Relaxed structures from a DFT study of an adlayer of atomic Cl on Al-terminated Al3Ti(110)

They can include metastable forms and reference structures, such as a clean host or a free molecule. Learned potentials proposed many of the starting structures, and made any amorphous part.

A slab (Al66Cl8Ti18), relaxed in rev-vdW-DF2 with the first 48 atoms held:
92
Lattice="10.842 0 0 -2.7105 12.9145 0 0 0 25" pbc="T T F"
Al 1.355 2.152 6
Al 4.066 2.152 6
Al 6.776 2.152 6
Al 9.487 2.152 6
Al -1.355 6.457 6
Al 1.355 6.457 6
Al 4.066 6.457 6
Al 6.776 6.457 6
Al -1.355 10.762 6
Al 1.355 10.762 6
Al 4.066 10.762 6
Al 6.776 10.762 6
Al 0 0 7.355
Ti 2.711 0 7.355
Al 5.421 0 7.355
Ti 8.132 0 7.355
Ti 0 4.305 7.355
Al 2.71 4.305 7.355
Ti 5.421 4.305 7.355
Al 8.132 4.305 7.355
Al 0 8.61 7.355
Ti 2.711 8.61 7.355
Al 5.421 8.61 7.355
Ti 8.131 8.61 7.355
Al 1.355 2.152 8.71
Al 4.066 2.152 8.71
Al 6.776 2.152 8.71
Al 9.487 2.152 8.71
Al -1.355 6.457 8.71
Al 1.355 6.457 8.71
Al 4.066 6.457 8.71
Al 6.776 6.457 8.71
Al -1.355 10.762 8.71
Al 1.355 10.762 8.71
Al 4.066 10.762 8.71
Al 6.776 10.762 8.71
Ti 0 0 10.066
Al 2.711 0 10.066
Ti 5.421 0 10.066
Al 8.132 0 10.066
Al 0 4.305 10.066
Ti 2.71 4.305 10.066
Al 5.421 4.305 10.066
Ti 8.132 4.305 10.066
Ti 0 8.61 10.066
Al 2.711 8.61 10.066
Ti 5.421 8.61 10.066
Al 8.131 8.61 10.066
Al 1.352 2.147 11.429
Al 4.086 2.135 11.368
Al 6.788 2.13 11.416
Al 9.47 2.139 11.364
Al 4.054 6.445 11.398
Al 6.771 6.443 11.393
Al 9.477 6.45 11.399
Al 1.346 6.453 11.406
Al -1.346 10.782 11.411
Al 1.338 10.78 11.368
Al 4.07 10.768 11.434
Al 6.799 10.779 11.367
Ti -0.015 4.304 12.718
Ti 5.41 4.31 12.716
Ti 8.114 8.594 12.733
Ti 2.723 0.023 12.785
Ti 8.145 0.006 12.78
Ti 2.697 8.623 12.75
Al 0.017 0.011 12.907
Al 5.443 0.004 12.902
Al 2.697 4.314 12.922
Al 8.113 4.308 12.898
Al -0.024 8.622 13.026
Al 5.401 8.631 13.027
Al 3.997 2.166 14.047
Al 9.591 2.254 13.964
Al 1.438 10.713 13.983
Al 6.711 10.801 14.031
Al 6.669 2.228 14.134
Al -1.332 6.399 14.103
Al 1.295 6.391 14.099
Al 4.092 6.417 14.091
Al 6.733 6.411 14.099
Al -1.419 10.755 14.109
Al 1.35 2.185 14.258
Al 4.064 10.785 14.261
Cl 8.298 1.242 15.579
Cl 0.189 11.825 15.57
Cl 5.125 2.138 16.045
Cl 8.111 6.425 16.029
Cl 2.706 6.55 15.998
Cl 7.919 10.623 15.994
Cl 1.272 2.135 16.435
Cl 3.995 10.805 16.441

A slab (Al66Cl8Ti18), relaxed in rev-vdW-DF2 with the first 48 atoms held:
92
Lattice="10.842 0 0 -2.7105 12.9145 0 0 0 25" pbc="T T F"
Al 1.355 2.152 6
Al 4.066 2.152 6
Al 6.776 2.152 6
Al 9.487 2.152 6
Al -1.355 6.457 6
Al 1.355 6.457 6
Al 4.066 6.457 6
Al 6.776 6.457 6
Al -1.355 10.762 6
Al 1.355 10.762 6
Al 4.066 10.762 6
Al 6.776 10.762 6
Al 0 0 7.355
Ti 2.711 0 7.355
Al 5.421 0 7.355
Ti 8.132 0 7.355
Ti 0 4.305 7.355
Al 2.71 4.305 7.355
Ti 5.421 4.305 7.355
Al 8.132 4.305 7.355
Al 0 8.61 7.355
Ti 2.711 8.61 7.355
Al 5.421 8.61 7.355
Ti 8.131 8.61 7.355
Al 1.355 2.152 8.71
Al 4.066 2.152 8.71
Al 6.776 2.152 8.71
Al 9.487 2.152 8.71
Al -1.355 6.457 8.71
Al 1.355 6.457 8.71
Al 4.066 6.457 8.71
Al 6.776 6.457 8.71
Al -1.355 10.762 8.71
Al 1.355 10.762 8.71
Al 4.066 10.762 8.71
Al 6.776 10.762 8.71
Ti 0 0 10.066
Al 2.711 0 10.066
Ti 5.421 0 10.066
Al 8.132 0 10.066
Al 0 4.305 10.066
Ti 2.71 4.305 10.066
Al 5.421 4.305 10.066
Ti 8.132 4.305 10.066
Ti 0 8.61 10.066
Al 2.711 8.61 10.066
Ti 5.421 8.61 10.066
Al 8.131 8.61 10.066
Al 1.35 2.166 11.399
Al 4.059 2.171 11.399
Al 6.774 2.166 11.398
Al 9.482 2.167 11.396
Al 1.358 6.463 11.423
Al 4.081 6.475 11.366
Al 6.772 6.465 11.411
Al 9.473 6.454 11.367
Al -1.336 10.748 11.39
Al 1.377 10.74 11.412
Al 4.051 10.739 11.41
Al 6.766 10.754 11.389
Ti -0.01 4.319 12.704
Ti 5.418 4.317 12.709
Ti 8.134 8.594 12.717
Ti 2.705 0.028 12.751
Ti 8.136 0.027 12.751
Ti 2.714 8.577 12.791
Al 2.706 4.295 12.899
Al 8.12 4.298 12.863
Al -0.014 8.597 12.941
Al 5.442 8.616 12.881
Al -0.001 0.021 13.046
Al 2.71 12.891 13.068
Al -1.311 6.407 14.036
Al 4.032 6.425 14.042
Al 1.312 2.239 14.106
Al 4.102 2.206 14.104
Al 6.734 2.229 14.102
Al 9.523 2.244 14.099
Al -1.415 10.727 14.069
Al 6.843 10.71 14.072
Al 1.272 10.784 14.094
Al 4.158 10.793 14.091
Al 1.337 6.373 14.229
Al 6.755 6.424 14.217
Cl 2.731 9.512 15.463
Cl 2.708 2.197 16.024
Cl 8.127 2.204 16.02
Cl 8.388 6.305 16.017
Cl 5.1 6.726 16.036
Cl -0.225 11.003 16.032
Cl 5.68 10.976 16.041
Cl 1.364 6.335 16.408

A slab (Al66Cl8Ti18), relaxed in rev-vdW-DF2 with the first 48 atoms held:
92
Lattice="10.842 0 0 -2.7105 12.9145 0 0 0 25" pbc="T T F"
Al 1.355 2.152 6
Al 4.066 2.152 6
Al 6.776 2.152 6
Al 9.487 2.152 6
Al -1.355 6.457 6
Al 1.355 6.457 6
Al 4.066 6.457 6
Al 6.776 6.457 6
Al -1.355 10.762 6
Al 1.355 10.762 6
Al 4.066 10.762 6
Al 6.776 10.762 6
Al 0 0 7.355
Ti 2.711 0 7.355
Al 5.421 0 7.355
Ti 8.132 0 7.355
Ti 0 4.305 7.355
Al 2.71 4.305 7.355
Ti 5.421 4.305 7.355
Al 8.132 4.305 7.355
Al 0 8.61 7.355
Ti 2.711 8.61 7.355
Al 5.421 8.61 7.355
Ti 8.131 8.61 7.355
Al 1.355 2.152 8.71
Al 4.066 2.152 8.71
Al 6.776 2.152 8.71
Al 9.487 2.152 8.71
Al -1.355 6.457 8.71
Al 1.355 6.457 8.71
Al 4.066 6.457 8.71
Al 6.776 6.457 8.71
Al -1.355 10.762 8.71
Al 1.355 10.762 8.71
Al 4.066 10.762 8.71
Al 6.776 10.762 8.71
Ti 0 0 10.066
Al 2.711 0 10.066
Ti 5.421 0 10.066
Al 8.132 0 10.066
Al 0 4.305 10.066
Ti 2.71 4.305 10.066
Al 5.421 4.305 10.066
Ti 8.132 4.305 10.066
Ti 0 8.61 10.066
Al 2.711 8.61 10.066
Ti 5.421 8.61 10.066
Al 8.131 8.61 10.066
Al 1.372 2.139 11.365
Al 4.053 2.13 11.417
Al 6.755 2.134 11.368
Al 9.489 2.147 11.43
Al 1.365 6.447 11.401
Al 4.07 6.446 11.397
Al 6.788 6.447 11.397
Al -1.346 6.452 11.4
Al -1.379 10.778 11.367
Al 1.35 10.767 11.434
Al 4.082 10.781 11.369
Al 6.767 10.783 11.41
Ti 0.012 4.305 12.721
Ti 5.43 4.308 12.713
Ti 2.723 8.62 12.745
Ti 8.148 8.594 12.737
Ti 2.697 0.006 12.78
Ti 8.117 0.024 12.786
Al 5.399 0.003 12.905
Al 10.825 0.011 12.903
Al 2.73 4.313 12.902
Al 8.142 4.311 12.916
Al 0.019 8.624 13.028
Al 5.442 8.629 13.025
Al 6.842 2.165 14.047
Al 1.252 2.254 13.964
Al 3.981 10.714 13.984
Al -1.289 10.795 14.031
Al 4.175 2.231 14.139
Al -1.31 6.391 14.106
Al 1.324 6.402 14.098
Al 4.117 6.413 14.093
Al 6.754 6.416 14.103
Al 6.838 10.758 14.109
Al 9.491 2.188 14.259
Al 1.356 10.785 14.259
Cl 2.543 1.246 15.582
Cl 5.233 11.834 15.566
Cl 5.722 2.113 16.049
Cl 2.723 6.496 16.007
Cl 8.138 6.456 16.027
Cl 8.338 10.62 15.992
Cl 9.565 2.141 16.436
Cl 1.417 10.797 16.439

A slab (Al66Cl8Ti18), relaxed in rev-vdW-DF2 with the first 48 atoms held:
92
Lattice="10.842 0 0 -2.7105 12.9145 0 0 0 25" pbc="T T F"
Al 1.355 2.152 6
Al 4.066 2.152 6
Al 6.776 2.152 6
Al 9.487 2.152 6
Al -1.355 6.457 6
Al 1.355 6.457 6
Al 4.066 6.457 6
Al 6.776 6.457 6
Al -1.355 10.762 6
Al 1.355 10.762 6
Al 4.066 10.762 6
Al 6.776 10.762 6
Al 0 0 7.355
Ti 2.711 0 7.355
Al 5.421 0 7.355
Ti 8.132 0 7.355
Ti 0 4.305 7.355
Al 2.71 4.305 7.355
Ti 5.421 4.305 7.355
Al 8.132 4.305 7.355
Al 0 8.61 7.355
Ti 2.711 8.61 7.355
Al 5.421 8.61 7.355
Ti 8.131 8.61 7.355
Al 1.355 2.152 8.71
Al 4.066 2.152 8.71
Al 6.776 2.152 8.71
Al 9.487 2.152 8.71
Al -1.355 6.457 8.71
Al 1.355 6.457 8.71
Al 4.066 6.457 8.71
Al 6.776 6.457 8.71
Al -1.355 10.762 8.71
Al 1.355 10.762 8.71
Al 4.066 10.762 8.71
Al 6.776 10.762 8.71
Ti 0 0 10.066
Al 2.711 0 10.066
Ti 5.421 0 10.066
Al 8.132 0 10.066
Al 0 4.305 10.066
Ti 2.71 4.305 10.066
Al 5.421 4.305 10.066
Ti 8.132 4.305 10.066
Ti 0 8.61 10.066
Al 2.711 8.61 10.066
Ti 5.421 8.61 10.066
Al 8.131 8.61 10.066
Al 1.357 2.145 11.424
Al 4.082 2.135 11.368
Al 6.778 2.141 11.417
Al 9.475 2.154 11.363
Al 4.056 6.443 11.399
Al 6.769 6.442 11.396
Al 9.48 6.45 11.399
Al 1.348 6.451 11.406
Al -1.342 10.777 11.411
Al 1.335 10.777 11.37
Al 4.069 10.765 11.429
Al 6.805 10.776 11.369
Ti 8.144 0 12.726
Ti -0.011 4.293 12.709
Ti 5.415 4.299 12.716
Ti 8.115 8.584 12.74
Ti 2.723 0.02 12.786
Ti 2.7 8.623 12.759
Al 0.002 0.017 12.94
Al 2.701 4.314 12.917
Al 8.119 4.312 12.872
Al 2.745 12.912 12.905
Al -0.022 8.616 13.03
Al 5.403 8.631 13.044
Al 4.019 2.176 14.042
Al 9.545 2.213 14.022
Al 1.437 10.712 13.984
Al 6.708 10.805 14.037
Al -1.328 6.38 14.104
Al 1.293 6.383 14.096
Al 4.099 6.409 14.09
Al 6.736 6.393 14.102
Al -1.416 10.752 14.1
Al 1.343 2.215 14.239
Al 6.741 2.197 14.214
Al 4.071 10.807 14.267
Cl 0.182 11.874 15.533
Cl 5.082 1.97 16.04
Cl 8.373 2.147 15.983
Cl 8.116 6.413 16.026
Cl 2.707 6.555 15.989
Cl 7.947 10.568 15.984
Cl 1.331 2.192 16.416
Cl 3.986 10.884 16.442

A slab (Al66Cl10Ti18), relaxed in rev-vdW-DF2 with the first 48 atoms held:
94
Lattice="10.842 0 0 -2.7105 12.9145 0 0 0 25" pbc="T T F"
Al 1.355 2.152 6
Al 4.066 2.152 6
Al 6.776 2.152 6
Al 9.487 2.152 6
Al -1.355 6.457 6
Al 1.355 6.457 6
Al 4.066 6.457 6
Al 6.776 6.457 6
Al -1.355 10.762 6
Al 1.355 10.762 6
Al 4.066 10.762 6
Al 6.776 10.762 6
Al 0 0 7.355
Ti 2.711 0 7.355
Al 5.421 0 7.355
Ti 8.132 0 7.355
Ti 0 4.305 7.355
Al 2.71 4.305 7.355
Ti 5.421 4.305 7.355
Al 8.132 4.305 7.355
Al 0 8.61 7.355
Ti 2.711 8.61 7.355
Al 5.421 8.61 7.355
Ti 8.131 8.61 7.355
Al 1.355 2.152 8.71
Al 4.066 2.152 8.71
Al 6.776 2.152 8.71
Al 9.487 2.152 8.71
Al -1.355 6.457 8.71
Al 1.355 6.457 8.71
Al 4.066 6.457 8.71
Al 6.776 6.457 8.71
Al -1.355 10.762 8.71
Al 1.355 10.762 8.71
Al 4.066 10.762 8.71
Al 6.776 10.762 8.71
Ti 0 0 10.066
Al 2.711 0 10.066
Ti 5.421 0 10.066
Al 8.132 0 10.066
Al 0 4.305 10.066
Ti 2.71 4.305 10.066
Al 5.421 4.305 10.066
Ti 8.132 4.305 10.066
Ti 0 8.61 10.066
Al 2.711 8.61 10.066
Ti 5.421 8.61 10.066
Al 8.131 8.61 10.066
Al 1.332 2.175 11.43
Al 4.033 2.176 11.383
Al 6.8 2.174 11.427
Al 9.508 2.173 11.377
Al 1.348 6.43 11.423
Al 4.075 6.439 11.356
Al 6.793 6.468 11.42
Al 9.467 6.473 11.366
Al -1.348 10.754 11.38
Al 6.779 10.756 11.381
Al 1.349 10.741 11.498
Al 4.089 10.739 11.501
Ti 5.401 4.278 12.719
Ti 2.713 8.563 12.727
Ti 0.014 12.903 12.713
Ti 5.417 12.908 12.724
Al 5.432 0.061 12.847
Ti -0.02 4.296 12.806
Ti 8.138 8.637 12.826
Al 0.009 0.026 12.942
Al 2.7 4.286 12.937
Al 8.097 4.28 12.941
Al -0.006 8.579 12.856
Al 5.447 8.556 12.853
Al 9.363 2.035 13.987
Al -1.281 6.369 13.967
Al 3.992 6.485 14.019
Al 4.118 2.159 14.094
Al 6.689 6.363 14.119
Al -1.333 10.798 14.069
Al 6.74 10.79 14.065
Al 1.495 2.033 14.153
Al 1.351 6.497 14.235
Al 6.766 2.205 14.252
Cl 2.727 9.881 14.844
Al 1.125 11.786 14.871
Al 4.334 11.865 14.908
Cl -0.12 3.089 15.529
Cl 8.286 7.52 15.521
Cl 5.198 6.251 15.989
Cl 3.071 2.364 16.124
Cl -0.384 10.673 16.267
Cl 5.808 10.704 16.294
Cl 7.185 2.623 16.374
Cl 1.223 6.561 16.412
Cl 2.69 12.497 16.507

A slab (Al66Cl10Ti18), relaxed in rev-vdW-DF2 with the first 48 atoms held:
94
Lattice="10.842 0 0 -2.7105 12.9145 0 0 0 25" pbc="T T F"
Al 1.355 2.152 6
Al 4.066 2.152 6
Al 6.776 2.152 6
Al 9.487 2.152 6
Al -1.355 6.457 6
Al 1.355 6.457 6
Al 4.066 6.457 6
Al 6.776 6.457 6
Al -1.355 10.762 6
Al 1.355 10.762 6
Al 4.066 10.762 6
Al 6.776 10.762 6
Al 0 0 7.355
Ti 2.711 0 7.355
Al 5.421 0 7.355
Ti 8.132 0 7.355
Ti 0 4.305 7.355
Al 2.71 4.305 7.355
Ti 5.421 4.305 7.355
Al 8.132 4.305 7.355
Al 0 8.61 7.355
Ti 2.711 8.61 7.355
Al 5.421 8.61 7.355
Ti 8.131 8.61 7.355
Al 1.355 2.152 8.71
Al 4.066 2.152 8.71
Al 6.776 2.152 8.71
Al 9.487 2.152 8.71
Al -1.355 6.457 8.71
Al 1.355 6.457 8.71
Al 4.066 6.457 8.71
Al 6.776 6.457 8.71
Al -1.355 10.762 8.71
Al 1.355 10.762 8.71
Al 4.066 10.762 8.71
Al 6.776 10.762 8.71
Ti 0 0 10.066
Al 2.711 0 10.066
Ti 5.421 0 10.066
Al 8.132 0 10.066
Al 0 4.305 10.066
Ti 2.71 4.305 10.066
Al 5.421 4.305 10.066
Ti 8.132 4.305 10.066
Ti 0 8.61 10.066
Al 2.711 8.61 10.066
Ti 5.421 8.61 10.066
Al 8.131 8.61 10.066
Al 1.34 2.167 11.394
Al 4.046 2.185 11.412
Al 6.796 2.184 11.422
Al 9.498 2.164 11.381
Al 1.359 6.43 11.419
Al 4.082 6.425 11.355
Al 6.768 6.447 11.411
Al 9.462 6.456 11.378
Al -1.342 10.764 11.38
Al 6.773 10.762 11.377
Al 1.35 10.749 11.513
Al 4.083 10.748 11.498
Ti 2.719 0.012 12.717
Ti 8.127 0.005 12.718
Ti -0.007 4.321 12.741
Ti 2.72 8.575 12.725
Al 5.425 0.081 12.844
Ti 5.416 4.296 12.795
Ti 8.147 8.675 12.754
Al 0.002 0.022 12.898
Al 2.681 4.28 12.944
Al 8.14 4.282 12.941
Al -0.011 8.572 12.888
Al 5.472 8.577 12.881
Al -1.277 6.389 14.047
Al 3.982 6.529 13.951
Al 1.413 2.061 14.111
Al 9.432 2.067 14.068
Al 6.863 6.473 14.088
Al -1.322 10.81 14.08
Al 6.758 10.809 14.08
Al 4.061 2.143 14.176
Al 6.791 2.161 14.208
Al 1.357 6.442 14.245
Cl 2.707 9.909 14.832
Al 4.32 11.847 14.897
Al 1.098 11.867 14.903
Cl 5.279 5.471 15.547
Cl -0.034 2.273 15.932
Cl 8.356 6.806 15.965
Cl 3.419 2.496 16.265
Cl 7.281 2.555 16.319
Cl -0.391 10.739 16.293
Cl 5.809 10.72 16.292
Cl 1.381 6.469 16.421
Cl 2.711 12.499 16.513

A slab (Al66Cl10Ti18), relaxed in rev-vdW-DF2 with the first 48 atoms held:
94
Lattice="10.842 0 0 -2.7105 12.9145 0 0 0 25" pbc="T T F"
Al 1.355 2.152 6
Al 4.066 2.152 6
Al 6.776 2.152 6
Al 9.487 2.152 6
Al -1.355 6.457 6
Al 1.355 6.457 6
Al 4.066 6.457 6
Al 6.776 6.457 6
Al -1.355 10.762 6
Al 1.355 10.762 6
Al 4.066 10.762 6
Al 6.776 10.762 6
Al 0 0 7.355
Ti 2.711 0 7.355
Al 5.421 0 7.355
Ti 8.132 0 7.355
Ti 0 4.305 7.355
Al 2.71 4.305 7.355
Ti 5.421 4.305 7.355
Al 8.132 4.305 7.355
Al 0 8.61 7.355
Ti 2.711 8.61 7.355
Al 5.421 8.61 7.355
Ti 8.131 8.61 7.355
Al 1.355 2.152 8.71
Al 4.066 2.152 8.71
Al 6.776 2.152 8.71
Al 9.487 2.152 8.71
Al -1.355 6.457 8.71
Al 1.355 6.457 8.71
Al 4.066 6.457 8.71
Al 6.776 6.457 8.71
Al -1.355 10.762 8.71
Al 1.355 10.762 8.71
Al 4.066 10.762 8.71
Al 6.776 10.762 8.71
Ti 0 0 10.066
Al 2.711 0 10.066
Ti 5.421 0 10.066
Al 8.132 0 10.066
Al 0 4.305 10.066
Ti 2.71 4.305 10.066
Al 5.421 4.305 10.066
Ti 8.132 4.305 10.066
Ti 0 8.61 10.066
Al 2.711 8.61 10.066
Ti 5.421 8.61 10.066
Al 8.131 8.61 10.066
Al 1.342 2.157 11.381
Al 4.045 2.176 11.405
Al 6.803 2.178 11.416
Al 9.5 2.156 11.379
Al 1.347 6.434 11.378
Al 4.072 6.435 11.375
Al 6.79 6.479 11.412
Al 9.466 6.475 11.418
Al -1.351 10.764 11.377
Al 6.772 10.762 11.373
Al 4.082 10.75 11.511
Al 1.341 10.752 11.514
Ti 2.719 0.019 12.711
Ti 8.122 0.018 12.709
Ti 0.006 4.277 12.732
Ti 2.711 8.576 12.733
Al 5.422 0.102 12.843
Ti 5.415 4.255 12.759
Al -0.013 8.564 12.849
Al 5.442 8.569 12.849
Ti 8.135 8.674 12.845
Al -0.002 0.029 12.866
Al 2.699 4.257 12.959
Al 8.143 4.289 13.014
Al 4.008 6.497 14.026
Al 1.394 2.06 14.107
Al 9.444 2.072 14.083
Al -1.276 6.381 14.108
Al 6.734 6.392 14.074
Al 1.409 6.486 14.054
Al -1.306 10.833 14.055
Al 6.728 10.834 14.053
Al 4.05 2.153 14.197
Al 6.798 2.164 14.223
Cl 2.709 9.931 14.825
Al 1.088 11.902 14.901
Al 4.317 11.877 14.891
Cl 8.129 7.731 15.471
Cl 5.26 5.98 15.913
Cl -0.026 2.06 15.976
Cl 0.217 6.171 16.021
Cl 3.463 2.554 16.292
Cl 7.261 2.592 16.336
Cl -0.4 10.737 16.282
Cl 5.813 10.734 16.28
Cl 2.705 12.515 16.515

A slab (Al66Cl10Ti18), relaxed in rev-vdW-DF2 with the first 48 atoms held:
94
Lattice="10.842 0 0 -2.7105 12.9145 0 0 0 25" pbc="T T F"
Al 1.355 2.152 6
Al 4.066 2.152 6
Al 6.776 2.152 6
Al 9.487 2.152 6
Al -1.355 6.457 6
Al 1.355 6.457 6
Al 4.066 6.457 6
Al 6.776 6.457 6
Al -1.355 10.762 6
Al 1.355 10.762 6
Al 4.066 10.762 6
Al 6.776 10.762 6
Al 0 0 7.355
Ti 2.711 0 7.355
Al 5.421 0 7.355
Ti 8.132 0 7.355
Ti 0 4.305 7.355
Al 2.71 4.305 7.355
Ti 5.421 4.305 7.355
Al 8.132 4.305 7.355
Al 0 8.61 7.355
Ti 2.711 8.61 7.355
Al 5.421 8.61 7.355
Ti 8.131 8.61 7.355
Al 1.355 2.152 8.71
Al 4.066 2.152 8.71
Al 6.776 2.152 8.71
Al 9.487 2.152 8.71
Al -1.355 6.457 8.71
Al 1.355 6.457 8.71
Al 4.066 6.457 8.71
Al 6.776 6.457 8.71
Al -1.355 10.762 8.71
Al 1.355 10.762 8.71
Al 4.066 10.762 8.71
Al 6.776 10.762 8.71
Ti 0 0 10.066
Al 2.711 0 10.066
Ti 5.421 0 10.066
Al 8.132 0 10.066
Al 0 4.305 10.066
Ti 2.71 4.305 10.066
Al 5.421 4.305 10.066
Ti 8.132 4.305 10.066
Ti 0 8.61 10.066
Al 2.711 8.61 10.066
Ti 5.421 8.61 10.066
Al 8.131 8.61 10.066
Al 6.785 2.148 11.393
Al 4.068 2.164 11.391
Al 6.8 6.441 11.386
Al -1.334 6.48 11.41
Al 1.345 6.487 11.359
Al 4.07 6.454 11.432
Al 1.363 10.747 11.421
Al 4.033 10.738 11.356
Al 6.754 10.741 11.401
Al -1.344 10.751 11.396
Al 1.365 2.18 11.453
Al 9.47 2.163 11.495
Ti 2.67 0.056 12.729
Ti 5.46 4.276 12.734
Ti 8.124 8.618 12.726
Ti 5.412 12.897 12.703
Ti 0.029 4.295 12.781
Ti 2.71 8.607 12.779
Al 2.782 4.338 12.864
Al 8.137 4.33 12.868
Al -0.017 8.659 12.877
Al 8.096 12.898 12.897
Al 5.422 8.583 12.987
Al 2.687 12.91 12.964
Al 4.139 10.834 13.94
Al 1.427 6.509 14.004
Al 6.91 2.107 14.098
Al 4.144 2.18 14.105
Al 6.721 6.424 14.065
Al -1.446 10.737 14.099
Al 6.758 10.67 14.119
Al 1.217 10.863 14.127
Al 4.091 6.413 14.248
Al 9.457 6.52 14.194
Al 1.51 1.431 14.799
Cl 0.151 3.357 14.973
Al 8.888 0.321 15.243
Cl 2.818 9.734 15.496
Cl 0.272 6.703 15.96
Cl 7.838 6.317 16.05
Cl -0.31 10.689 16.098
Cl 3.168 2.248 16.258
Cl 7.63 1.873 16.411
Cl 3.947 6.319 16.421
Cl 6.069 11.193 16.438
Cl 0.084 0.618 16.471

A slab (Al66Cl12Ti18), relaxed in rev-vdW-DF2 with the first 48 atoms held:
96
Lattice="10.842 0 0 -2.7105 12.9145 0 0 0 25" pbc="T T F"
Al 1.355 2.152 6
Al 4.066 2.152 6
Al 6.776 2.152 6
Al 9.487 2.152 6
Al -1.355 6.457 6
Al 1.355 6.457 6
Al 4.066 6.457 6
Al 6.776 6.457 6
Al -1.355 10.762 6
Al 1.355 10.762 6
Al 4.066 10.762 6
Al 6.776 10.762 6
Al 0 0 7.355
Ti 2.711 0 7.355
Al 5.421 0 7.355
Ti 8.132 0 7.355
Ti 0 4.305 7.355
Al 2.71 4.305 7.355
Ti 5.421 4.305 7.355
Al 8.132 4.305 7.355
Al 0 8.61 7.355
Ti 2.711 8.61 7.355
Al 5.421 8.61 7.355
Ti 8.131 8.61 7.355
Al 1.355 2.152 8.71
Al 4.066 2.152 8.71
Al 6.776 2.152 8.71
Al 9.487 2.152 8.71
Al -1.355 6.457 8.71
Al 1.355 6.457 8.71
Al 4.066 6.457 8.71
Al 6.776 6.457 8.71
Al -1.355 10.762 8.71
Al 1.355 10.762 8.71
Al 4.066 10.762 8.71
Al 6.776 10.762 8.71
Ti 0 0 10.066
Al 2.711 0 10.066
Ti 5.421 0 10.066
Al 8.132 0 10.066
Al 0 4.305 10.066
Ti 2.71 4.305 10.066
Al 5.421 4.305 10.066
Ti 8.132 4.305 10.066
Ti 0 8.61 10.066
Al 2.711 8.61 10.066
Ti 5.421 8.61 10.066
Al 8.131 8.61 10.066
Al 4.056 2.161 11.393
Al 6.779 2.158 11.398
Al 4.052 6.424 11.373
Al -1.34 6.492 11.361
Al 1.364 6.46 11.376
Al 6.785 6.454 11.441
Al -1.372 10.745 11.406
Al 6.795 10.737 11.412
Al 1.363 2.17 11.497
Al 9.477 2.164 11.503
Al 1.328 10.742 11.481
Al 4.093 10.737 11.488
Ti 5.41 4.278 12.723
Ti 0.003 4.352 12.71
Ti 2.712 0.019 12.776
Al 5.418 0.012 12.8
Ti 8.127 0.003 12.776
Al 2.714 4.354 12.836
Al 0.012 8.471 12.809
Ti 2.716 8.586 12.766
Ti 8.146 8.598 12.793
Al 8.131 12.846 12.816
Al 8.11 4.317 12.872
Al 5.439 8.48 12.862
Al 9.432 6.391 14.047
Al -0.964 10.719 14.019
Al 6.469 10.738 14.048
Al 6.771 2.219 14.091
Al 4.035 2.251 14.081
Al 4.128 6.379 14.057
Al 1.337 6.404 14.201
Al 6.762 6.318 14.274
Al 1.57 1.154 14.839
Cl -0.004 3.06 14.821
Cl 2.733 9.901 14.782
Al 9.236 1.123 14.852
Al 4.24 11.956 14.908
Al 1.137 12.101 14.962
Cl 8.183 9.637 15.236
Cl 2.963 6.335 16.017
Cl -0.333 6.687 16.031
Cl 2.961 2.421 16.24
Cl 7.867 2.427 16.229
Cl -0.008 0.384 16.449
Cl 6.786 6.448 16.444
Cl 5.454 10.716 16.37
Cl 0.032 10.778 16.41
Cl 2.743 12.757 16.514

A slab (Al66Cl12Ti18), relaxed in rev-vdW-DF2 with the first 48 atoms held:
96
Lattice="10.842 0 0 -2.7105 12.9145 0 0 0 25" pbc="T T F"
Al 1.355 2.152 6
Al 4.066 2.152 6
Al 6.776 2.152 6
Al 9.487 2.152 6
Al -1.355 6.457 6
Al 1.355 6.457 6
Al 4.066 6.457 6
Al 6.776 6.457 6
Al -1.355 10.762 6
Al 1.355 10.762 6
Al 4.066 10.762 6
Al 6.776 10.762 6
Al 0 0 7.355
Ti 2.711 0 7.355
Al 5.421 0 7.355
Ti 8.132 0 7.355
Ti 0 4.305 7.355
Al 2.71 4.305 7.355
Ti 5.421 4.305 7.355
Al 8.132 4.305 7.355
Al 0 8.61 7.355
Ti 2.711 8.61 7.355
Al 5.421 8.61 7.355
Ti 8.131 8.61 7.355
Al 1.355 2.152 8.71
Al 4.066 2.152 8.71
Al 6.776 2.152 8.71
Al 9.487 2.152 8.71
Al -1.355 6.457 8.71
Al 1.355 6.457 8.71
Al 4.066 6.457 8.71
Al 6.776 6.457 8.71
Al -1.355 10.762 8.71
Al 1.355 10.762 8.71
Al 4.066 10.762 8.71
Al 6.776 10.762 8.71
Ti 0 0 10.066
Al 2.711 0 10.066
Ti 5.421 0 10.066
Al 8.132 0 10.066
Al 0 4.305 10.066
Ti 2.71 4.305 10.066
Al 5.421 4.305 10.066
Ti 8.132 4.305 10.066
Ti 0 8.61 10.066
Al 2.711 8.61 10.066
Ti 5.421 8.61 10.066
Al 8.131 8.61 10.066
Al 4.049 2.141 11.364
Al 6.782 2.142 11.366
Al -1.359 6.502 11.381
Al 1.361 6.455 11.357
Al -1.34 10.771 11.386
Al 6.78 10.772 11.387
Al 1.36 2.182 11.517
Al 9.48 2.185 11.511
Al 4.072 6.407 11.463
Al 6.786 6.455 11.528
Al 1.344 10.733 11.515
Al 4.084 10.74 11.5
Ti 8.139 0.023 12.741
Ti 2.753 8.516 12.746
Ti 2.707 0.004 12.754
Al 5.417 0.004 12.798
Ti 5.404 4.236 12.77
Al 8.122 4.323 12.836
Ti -0.019 4.398 12.751
Al 2.688 4.357 12.818
Al 5.442 8.58 12.841
Ti 8.127 8.677 12.768
Al -2.7 12.903 12.82
Al 0.002 8.586 12.892
Al 4.012 2.174 14.027
Al 6.82 2.174 14.037
Al 1.344 6.458 14.075
Al 9.413 6.453 14.073
Al -1.319 10.733 14.071
Al 6.742 10.787 14.059
Al 3.997 7.07 14.715
Al 9.277 1.17 14.833
Cl 0.001 3.082 14.844
Cl 2.741 9.962 14.838
Al 1.615 1.122 14.853
Al 1.098 11.855 14.862
Al 4.309 11.945 14.875
Cl 5.389 5.25 14.986
Al 7.24 7.876 15.062
Cl 3.039 2.426 16.202
Cl 7.826 2.377 16.231
Cl 2.338 6.393 16.25
Cl -0.309 10.578 16.254
Cl 8.674 6.573 16.368
Cl 5.755 11.089 16.408
Cl 0.065 0.457 16.477
Cl 5.48 7.921 16.528
Cl 2.646 12.638 16.461
